Relaxed structures: Pm-3m ScRh3(110) on Pnma Nd2S3(101)

3 cells of ScRh3(110) on 1 of Nd2S3(101), with [001] along [010]; the film is strained by +4.9% and +3.9% in the plane and −2.6% along its normal. The learned potential PET-MAD placed the film on the substrate, for up to three pairs of terminations. DFT then relaxed up to 6 Å on each side of the interface, with the rest of the substrate held and the rest of the film rigid, and the same atoms of each slab alone.

The interface (32 Nd, 45 Rh, 48 S and 15 Sc atoms), relaxed in r2SCAN+rVV10:
140
Lattice="4.0437 0 0 0 17.3179 0 0 0 53.76" pbc="T T F"
Nd 1.009 9.821 6.79
S 3.032 11.866 7.006
S 3.033 7.912 7.055
S 3.034 4.715 7.948
Nd 1.013 2.804 8.614
Nd 1.013 6.623 9.031
Nd 1.01 12.854 8.981
S 1.014 15.518 9.18
S 3.037 1.199 9.537
S 1.012 9.787 9.568
S 3.034 12.823 10.939
S 1.012 4.17 11.071
S 3.035 7.074 11.076
Nd 3.036 15.897 11.088
Nd 3.034 9.918 11.6
Nd 3.035 2.452 12.223
S 1.014 0.459 12.346
S 1.011 14.789 13.213
Nd 1.011 6.345 13.303
S 1.011 11.043 13.306
S 3.033 8.331 14.106
Nd 3.033 13.03 14.109
S 3.033 4.585 14.2
S 3.033 1.567 15.013
Nd 1.011 16.87 15.194
Nd 1.011 9.454 15.789
Nd 1.011 3.438 16.057
S 1.011 12.302 16.168
S 3.033 15.221 16.28
S 1.011 6.503 16.404
S 3.033 9.642 17.754
S 1.011 0.924 17.878
S 3.033 3.843 17.99
Nd 3.033 12.707 18.1
Nd 3.033 6.691 18.369
Nd 3.033 16.593 18.964
S 1.011 14.578 19.144
Nd 1.011 3.116 20.048
S 1.011 11.56 19.957
S 1.011 7.814 20.051
S 3.033 1.356 20.945
S 3.033 5.102 20.851
Nd 3.033 9.801 20.854
S 3.033 15.656 21.758
Nd 1.011 13.641 21.939
Nd 1.011 6.225 22.534
Nd 1.011 0.209 22.802
S 1.011 9.073 22.913
S 3.033 11.992 23.025
S 1.011 3.274 23.148
S 3.033 6.413 24.499
S 1.011 15.013 24.623
S 3.033 0.614 24.735
Nd 3.033 9.478 24.845
Nd 3.033 3.462 25.114
Nd 3.033 13.364 25.709
S 1.011 11.349 25.889
S 1.011 8.331 26.702
S 1.011 4.585 26.796
Nd 1.011 17.204 26.793
S 3.033 1.873 27.596
Nd 3.033 6.572 27.599
S 3.033 15.445 27.69
S 3.022 12.475 28.469
Nd 1.023 10.477 28.572
Nd 1.04 3.053 29.177
S 1.063 5.806 29.73
S 3.075 8.741 29.691
Nd 0.986 14.348 29.66
S 0.958 0.059 29.866
S 0.882 11.735 31.088
S 3.112 3.001 31.214
Nd 1.137 7.885 31.659
S 3.021 14.78 31.653
Nd 2.961 0.206 31.793
Nd 2.892 12.246 32.776
Nd 1.203 3.851 33.125
S 3.188 6.137 33.067
S 3.195 9.342 33.109
S 0.88 0.768 33.755
Rh 3.341 7.732 34.788
Rh 3.421 2.154 34.888
Rh 3.646 16.37 34.896
Rh 3.348 4.895 35
Rh 3.618 13.77 35.01
Rh 3.475 10.528 35.056
Rh 1.616 15.073 36.139
Sc 1.486 0.6 36.239
Rh 1.384 3.443 36.164
Sc 1.378 6.425 36.185
Rh 1.437 9.268 36.22
Sc 1.475 12.133 36.178
Rh 3.446 7.767 37.51
Rh 3.474 2.031 37.56
Rh 3.418 4.986 37.581
Rh 3.487 10.756 37.595
Rh 3.453 13.533 37.567
Rh 3.505 16.536 37.55
Sc 1.436 3.479 38.841
Sc 1.447 9.234 38.839
Sc 1.448 15.028 38.833
Rh 1.46 0.601 38.904
Rh 1.427 6.364 38.886
Rh 1.452 12.135 38.892
Rh 3.472 2.032 40.218
Rh 3.471 4.92 40.218
Rh 3.472 7.804 40.218
Rh 3.471 10.693 40.218
Rh 3.472 13.577 40.218
Rh 3.471 16.465 40.218
Sc 1.45 0.589 41.558
Rh 1.45 3.476 41.558
Sc 1.45 6.361 41.558
Rh 1.45 9.248 41.558
Sc 1.45 12.134 41.558
Rh 1.45 15.021 41.558
Rh 3.471 2.03 42.913
Rh 3.472 4.916 42.913
Rh 3.471 7.802 42.913
Rh 3.472 10.689 42.913
Rh 3.471 13.575 42.913
Rh 3.472 16.462 42.913
Rh 1.452 0.588 44.242
Sc 1.449 3.476 44.184
Rh 1.452 6.36 44.242
Sc 1.449 9.248 44.184
Rh 1.452 12.133 44.242
Sc 1.449 15.021 44.184
Rh 3.474 2.04 45.593
Rh 3.474 4.905 45.593
Rh 3.474 7.813 45.593
Rh 3.474 10.678 45.593
Rh 3.474 13.585 45.593
Rh 3.474 16.45 45.593
Rh 1.454 3.472 46.711
Rh 1.454 9.245 46.711
Rh 1.454 15.018 46.711
Sc 1.456 0.59 46.753
Sc 1.456 6.362 46.753
Sc 1.456 12.135 46.753

The strained slab of Pm-3m ScRh3(110) alone (45 Rh and 15 Sc atoms), relaxed in r2SCAN+rVV10:
60
Lattice="4.0437 0 0 0 17.3179 0 0 0 25.6" pbc="T T F"
Rh 3.552 2.035 6.945
Rh 3.552 4.778 6.945
Rh 3.552 7.808 6.945
Rh 3.552 10.551 6.945
Rh 3.552 13.581 6.945
Rh 3.552 16.323 6.945
Sc 1.53 0.522 8.083
Rh 1.53 3.407 8.084
Sc 1.53 6.295 8.083
Rh 1.53 9.18 8.084
Sc 1.53 12.067 8.083
Rh 1.53 14.953 8.084
Rh 3.552 1.903 9.48
Rh 3.552 4.911 9.479
Rh 3.552 7.676 9.48
Rh 3.552 10.684 9.479
Rh 3.552 13.448 9.48
Rh 3.552 16.456 9.479
Rh 1.53 0.521 10.807
Sc 1.53 3.408 10.772
Rh 1.53 6.293 10.807
Sc 1.53 9.18 10.772
Rh 1.53 12.066 10.807
Sc 1.53 14.953 10.772
Rh 3.552 1.962 12.135
Rh 3.552 4.851 12.134
Rh 3.552 7.735 12.135
Rh 3.552 10.623 12.134
Rh 3.552 13.507 12.135
Rh 3.552 16.396 12.134
Sc 1.53 0.519 13.475
Rh 1.53 3.406 13.474
Sc 1.53 6.292 13.475
Rh 1.53 9.179 13.474
Sc 1.53 12.064 13.475
Rh 1.53 14.951 13.474
Rh 3.552 1.96 14.83
Rh 3.553 4.847 14.829
Rh 3.552 7.733 14.83
Rh 3.553 10.62 14.829
Rh 3.552 13.505 14.83
Rh 3.553 16.392 14.829
Sc 1.529 3.406 16.1
Sc 1.529 9.179 16.1
Sc 1.529 14.952 16.1
Rh 1.532 0.518 16.159
Rh 1.532 6.291 16.159
Rh 1.532 12.063 16.159
Rh 3.554 1.97 17.51
Rh 3.554 4.836 17.51
Rh 3.554 7.743 17.51
Rh 3.554 10.608 17.51
Rh 3.554 13.516 17.51
Rh 3.554 16.381 17.51
Rh 1.535 3.403 18.627
Rh 1.535 9.175 18.627
Rh 1.535 14.948 18.627
Sc 1.536 0.52 18.67
Sc 1.536 6.293 18.67
Sc 1.536 12.066 18.67

The interface (32 Nd, 45 Rh, 48 S and 15 Sc atoms), relaxed in r2SCAN+rVV10:
140
Lattice="4.0437 0 0 0 17.3179 0 0 0 53.76" pbc="T T F"
Nd 1.009 9.821 6.576
S 3.033 7.912 6.842
S 3.032 11.866 6.792
S 3.034 4.715 7.734
Nd 1.013 2.804 8.4
Nd 1.013 6.623 8.818
Nd 1.01 12.854 8.768
S 1.014 15.518 8.967
S 3.037 1.199 9.323
S 1.012 9.787 9.354
S 3.034 12.823 10.726
S 1.012 4.17 10.858
S 3.035 7.074 10.863
Nd 3.036 15.897 10.874
Nd 3.034 9.918 11.387
Nd 3.035 2.452 12.01
S 1.014 0.459 12.133
S 1.011 14.789 12.999
Nd 1.011 6.345 13.09
S 1.011 11.043 13.093
S 3.033 8.331 13.893
Nd 3.033 13.03 13.896
S 3.033 4.585 13.987
S 3.033 1.567 14.8
Nd 1.011 16.87 14.98
Nd 1.011 9.454 15.575
Nd 1.011 3.438 15.844
S 1.011 12.302 15.954
S 3.033 15.221 16.066
S 1.011 6.503 16.19
S 3.033 9.642 17.541
S 1.011 0.924 17.665
S 3.033 3.843 17.776
Nd 3.033 12.707 17.887
Nd 3.033 6.691 18.155
Nd 3.033 16.593 18.75
S 1.011 14.578 18.931
S 1.011 11.56 19.744
Nd 1.011 3.116 19.835
S 1.011 7.814 19.838
S 3.033 5.102 20.638
Nd 3.033 9.801 20.641
S 3.033 1.356 20.732
S 3.033 15.656 21.545
Nd 1.011 13.641 21.725
Nd 1.011 6.225 22.32
Nd 1.011 0.209 22.589
S 1.011 9.073 22.699
S 3.033 11.992 22.811
S 1.011 3.274 22.935
S 3.033 6.413 24.286
S 1.011 15.013 24.409
S 3.033 0.614 24.521
Nd 3.033 9.478 24.632
Nd 3.033 3.462 24.9
Nd 3.033 13.364 25.495
S 1.011 11.349 25.676
S 1.011 8.331 26.489
S 1.011 4.585 26.583
Nd 1.011 17.204 26.58
S 3.033 1.873 27.383
Nd 3.033 6.572 27.386
S 3.033 15.445 27.477
S 3.033 12.409 28.367
Nd 1.012 10.453 28.568
Nd 1.011 3.064 28.969
S 1.011 0.085 29.495
S 1.011 5.954 29.506
Nd 1.011 14.312 29.544
S 3.033 8.837 29.824
S 3.033 3.272 30.835
Nd 3.033 0.088 31.325
S 1.012 11.795 31.284
S 3.033 14.766 31.421
Nd 3.033 6.434 31.47
Nd 3.034 10.312 32.399
S 1.012 1.097 33.026
S 1.012 8.345 33.022
S 1.012 5.153 33.231
Nd 3.034 3.151 33.603
Rh 1.013 9.747 35.073
Sc 1.013 6.865 35.209
Sc 1.013 12.55 35.265
Rh 1.013 15.335 35.336
Rh 1.012 3.951 35.426
Sc 1.013 0.787 35.475
Rh 3.034 8.274 36.428
Rh 3.034 11.056 36.393
Rh 3.034 5.345 36.532
Rh 3.034 13.962 36.51
Rh 3.034 2.397 36.558
Rh 3.034 16.744 36.58
Rh 1.012 6.781 37.834
Sc 1.013 9.626 37.825
Rh 1.013 12.47 37.83
Sc 1.013 15.348 37.89
Rh 1.013 0.973 37.956
Sc 1.013 3.873 37.989
Rh 3.034 11.057 39.139
Rh 3.034 2.404 39.219
Rh 3.034 5.338 39.187
Rh 3.034 8.223 39.163
Rh 3.034 13.938 39.191
Rh 3.034 16.814 39.228
Sc 1.013 0.977 40.538
Rh 1.012 3.864 40.538
Sc 1.013 6.75 40.538
Rh 1.012 9.637 40.538
Sc 1.013 12.522 40.538
Rh 1.012 15.409 40.538
Rh 3.034 2.422 41.878
Rh 3.034 5.306 41.878
Rh 3.034 8.195 41.878
Rh 3.034 11.079 41.878
Rh 3.034 13.967 41.878
Rh 3.034 16.851 41.878
Rh 1.014 0.98 43.223
Sc 1.013 3.868 43.234
Rh 1.014 6.752 43.223
Sc 1.013 9.64 43.234
Rh 1.014 12.525 43.223
Sc 1.013 15.413 43.234
Rh 3.035 2.366 44.547
Rh 3.034 5.368 44.547
Rh 3.035 8.138 44.547
Rh 3.034 11.14 44.547
Rh 3.035 13.911 44.547
Rh 3.034 16.913 44.547
Rh 1.012 3.865 45.949
Rh 1.012 9.638 45.949
Rh 1.012 15.411 45.949
Sc 1.012 0.982 45.953
Sc 1.012 6.755 45.953
Sc 1.012 12.527 45.953
Rh 3.033 2.514 47.083
Rh 3.034 5.216 47.083
Rh 3.033 8.287 47.083
Rh 3.034 10.988 47.083
Rh 3.033 14.059 47.083
Rh 3.034 16.761 47.083

The strained slab of Pm-3m ScRh3(110) alone (45 Rh and 15 Sc atoms), relaxed in r2SCAN+rVV10:
60
Lattice="4.0437 0 0 0 17.3179 0 0 0 25.6" pbc="T T F"
Sc 1.014 0.985 6.95
Sc 1.014 6.758 6.95
Sc 1.014 12.531 6.95
Rh 1.012 3.87 6.956
Rh 1.012 9.642 6.956
Rh 1.012 15.415 6.956
Rh 3.034 2.447 8.085
Rh 3.034 5.292 8.085
Rh 3.034 8.22 8.085
Rh 3.034 11.064 8.085
Rh 3.034 13.992 8.085
Rh 3.034 16.837 8.085
Rh 1.012 0.983 9.454
Sc 1.012 3.871 9.488
Rh 1.012 6.756 9.454
Sc 1.012 9.643 9.488
Rh 1.012 12.529 9.454
Sc 1.012 15.416 9.488
Rh 3.034 2.413 10.779
Rh 3.034 5.327 10.778
Rh 3.034 8.185 10.779
Rh 3.034 11.099 10.778
Rh 3.034 13.958 10.779
Rh 3.034 16.872 10.778
Sc 1.012 0.983 12.125
Rh 1.012 3.87 12.124
Sc 1.012 6.756 12.125
Rh 1.012 9.643 12.124
Sc 1.012 12.528 12.125
Rh 1.012 15.415 12.124
Rh 3.033 2.428 13.465
Rh 3.033 5.312 13.465
Rh 3.033 8.201 13.465
Rh 3.033 11.085 13.465
Rh 3.033 13.973 13.465
Rh 3.033 16.858 13.465
Rh 1.013 0.986 14.81
Sc 1.012 3.874 14.821
Rh 1.013 6.758 14.81
Sc 1.012 9.646 14.821
Rh 1.013 12.531 14.81
Sc 1.012 15.419 14.821
Rh 3.034 2.372 16.134
Rh 3.033 5.374 16.134
Rh 3.034 8.144 16.134
Rh 3.033 11.146 16.134
Rh 3.034 13.917 16.134
Rh 3.033 16.919 16.134
Sc 1.011 0.989 17.54
Rh 1.011 3.872 17.536
Sc 1.011 6.761 17.54
Rh 1.011 9.644 17.536
Sc 1.011 12.534 17.54
Rh 1.011 15.417 17.536
Rh 3.032 2.52 18.67
Rh 3.033 5.222 18.67
Rh 3.032 8.293 18.67
Rh 3.033 10.995 18.67
Rh 3.032 14.066 18.67
Rh 3.033 16.767 18.67
